Relaxed surfaces of AlAs2Ga3Sb2 (P-4m2)

Miller indices refer to the conventional cell with roughly a = 4.1 Å, c = 11.8 Å. A slab's termination, or an adsorbate's site, needn't be the most stable one. Unless it was free, the lattice is the bulk crystal's, which may come from another functional.

A (100) slab (3 Al, 6 As, 9 Ga and 6 Sb atoms), relaxed in r2SCAN+rVV10 with the first 8 atoms held:
24
Lattice="4.1657 0 0 0 11.7207 0 0 0 24.6942" pbc="T T F"
Al 0 0 11.306
As 2.083 1.348 11.306
Ga 0 5.86 11.306
Sb 2.083 7.428 11.306
Ga 2.083 2.72 13.389
Sb 0 4.293 13.389
Ga 2.083 9.001 13.389
As 0 10.372 13.389
Sb 2.083 7.66 6.763
As 2.083 1.495 7.037
Ga 0 6.314 7.528
Al 0 0.385 7.692
Ga 2.083 8.916 9.12
Ga 2.083 2.7 9.199
Sb 0 4.298 9.184
As 0 10.289 9.29
As 2.083 1.328 15.395
Sb 2.083 7.357 15.505
Al 0 11.705 15.48
Ga 0 5.76 15.606
Ga 2.083 3.135 17.011
Ga 2.083 9.404 17.112
As 0 10.585 17.668
Sb 0 4.396 17.906

A (114) slab (5 Al, 10 As, 15 Ga and 10 Sb atoms), relaxed in r2SCAN+rVV10:
40
Lattice="5.8911 0 0 0 16.6192 0 0 0 22.8878" pbc="T T F"
Sb 4.294 1.978 6.735
Sb 4.338 6.393 6.899
As 4.334 14.295 7.193
As 4.394 10.367 7.35
Ga 5.547 4.151 7.538
Ga 5.445 16.409 7.643
Ga 5.694 8.398 7.882
Al 5.58 12.369 7.981
Ga 3.105 2.056 9.124
Sb 1.605 4.211 9.27
Ga 3.148 6.356 9.299
Ga 3.033 14.328 9.299
Sb 1.585 16.523 9.267
Al 3.095 10.322 9.436
As 1.635 8.324 9.477
As 1.609 12.311 9.458
Sb 4.49 2.102 11.38
Ga 0.107 4.263 11.434
As 4.523 6.272 11.394
Al 0.123 8.266 11.444
Ga 0.114 16.576 11.444
As 4.523 10.26 11.493
Ga 0.107 12.269 11.454
Sb 4.49 14.43 11.508
As 1.609 4.221 13.43
As 1.635 8.209 13.411
Al 3.095 6.21 13.452
Sb 1.585 0.009 13.62
Ga 3.033 2.204 13.589
Ga 3.148 10.176 13.589
Sb 1.605 12.321 13.618
Ga 3.105 14.476 13.764
Al 5.58 4.163 14.906
Ga 5.694 8.134 15.006
Ga 5.445 0.123 15.244
Ga 5.547 12.381 15.349
As 4.394 6.165 15.537
As 4.334 2.237 15.695
Sb 4.338 10.139 15.988
Sb 4.294 14.554 16.152

A (001) slab (2 Al, 4 As, 6 Ga and 4 Sb atoms), relaxed in r2SCAN+rVV10:
16
Lattice="5.8911 0 0 0 5.8911 0 0 0 26.0007" pbc="T T F"
Ga 0 0 8.498
Sb 1.752 1.752 8.578
Sb 4.139 4.139 8.578
Ga 2.946 0 10.252
Ga 0 2.946 10.252
As 4.437 1.454 11.653
As 1.454 4.437 11.653
Al 0 0 13.033
Al 2.946 2.946 12.967
As 1.492 1.492 14.347
As 4.399 4.399 14.347
Ga 2.946 0 15.749
Ga 0 2.946 15.749
Sb 4.698 1.194 17.423
Sb 1.194 4.698 17.423
Ga 2.946 2.946 17.503

A (212) slab (12 Al, 24 As, 36 Ga and 24 Sb atoms), relaxed in r2SCAN+rVV10 with the first 32 atoms held:
96
Lattice="14.38 0 0 -4.7262 15.933 0 0 0 23.6999" pbc="T T F"
Sb -1.086 3.925 10.695
As 4.935 7.901 10.691
Sb 3.741 11.892 10.695
As -4.618 15.868 10.691
Sb 7.119 0.043 10.757
As 5.926 4.033 10.762
Sb 11.946 8.009 10.757
As 10.753 12 10.762
Ga 1.403 4.595 11.106
Ga 6.23 12.562 11.106
Al 2.413 0.716 11.17
Ga 9.603 0.716 11.17
Ga 8.25 4.803 11.234
Ga 0.05 8.682 11.17
Al 7.24 8.682 11.17
Ga -1.303 12.77 11.234
As 2.521 2.829 12.466
Sb 9.533 2.937 12.533
Sb 1.328 6.819 12.471
As 8.339 6.927 12.537
As 7.348 10.795 12.466
Sb -0.02 10.904 12.533
Sb 6.155 14.786 12.471
As -1.214 14.894 12.537
Al 4.827 3.61 12.945
Ga 12.017 3.61 12.945
Ga 3.817 7.489 12.882
Ga 2.464 11.577 12.945
Al 9.654 11.577 12.945
Ga 8.644 15.456 12.882
Ga 10.664 7.697 13.009
Ga 1.111 15.664 13.009
Sb -0.957 5.154 6.843
Sb 3.87 13.12 6.843
Sb 6.658 3.064 6.928
Sb -2.895 11.03 6.928
As -0.078 2.589 7.097
As 4.749 10.555 7.097
As 6.084 5.715 7.153
As -3.469 13.682 7.153
Ga 9.063 2.862 7.913
Ga -0.49 10.829 7.913
Ga 0.953 6.469 7.977
Ga 5.779 14.435 7.977
Ga 7.998 6.786 8.122
Ga -1.555 14.753 8.122
Al 2.029 2.874 8.188
Al 6.856 10.84 8.188
Sb 10.771 1.006 8.745
Sb 1.218 8.972 8.745
As 3.544 1.111 8.961
As 2.656 5.067 8.984
Sb 9.756 5.114 8.994
As 8.371 9.078 8.961
As 7.483 13.033 8.984
Sb 0.203 13.081 8.994
Ga 12.289 5.818 9.249
Ga 2.736 13.784 9.249
Ga 13.385 1.737 9.284
Ga 5.964 2.014 9.339
Ga 3.832 9.703 9.284
Ga 10.791 9.981 9.339
Al 5.004 5.802 9.382
Al 9.83 13.769 9.382
Sb 13.354 1.794 14.225
As 4.879 5.729 14.191
Sb 3.801 9.761 14.225
As 9.706 13.696 14.191
As 6.009 1.885 14.27
Sb 12.039 5.806 14.324
As 10.836 9.851 14.27
Sb 2.486 13.773 14.324
Ga 1.487 2.519 14.721
Ga 6.314 10.485 14.721
Al 7.159 6.538 14.764
Al -2.394 14.505 14.764
Ga 8.413 2.601 14.931
Ga 0.134 6.523 14.927
Ga -1.141 10.567 14.931
Ga 4.961 14.489 14.927
Al 4.545 0.6 15.761
Al 9.372 8.566 15.761
Ga 3.095 6.095 15.861
Ga 9.992 6.127 15.923
Ga 0.438 14.093 15.923
Ga 7.921 14.061 15.861
Ga 11.9 0.5 15.954
Ga 2.346 8.467 15.954
As 2.214 0.656 16.102
As 7.041 8.622 16.102
As 8.102 4.715 16.15
As -1.451 12.681 16.15
Sb 1.149 4.509 16.397
Sb 5.976 12.476 16.397
Sb 9.393 0.705 16.504
Sb -0.161 8.672 16.504
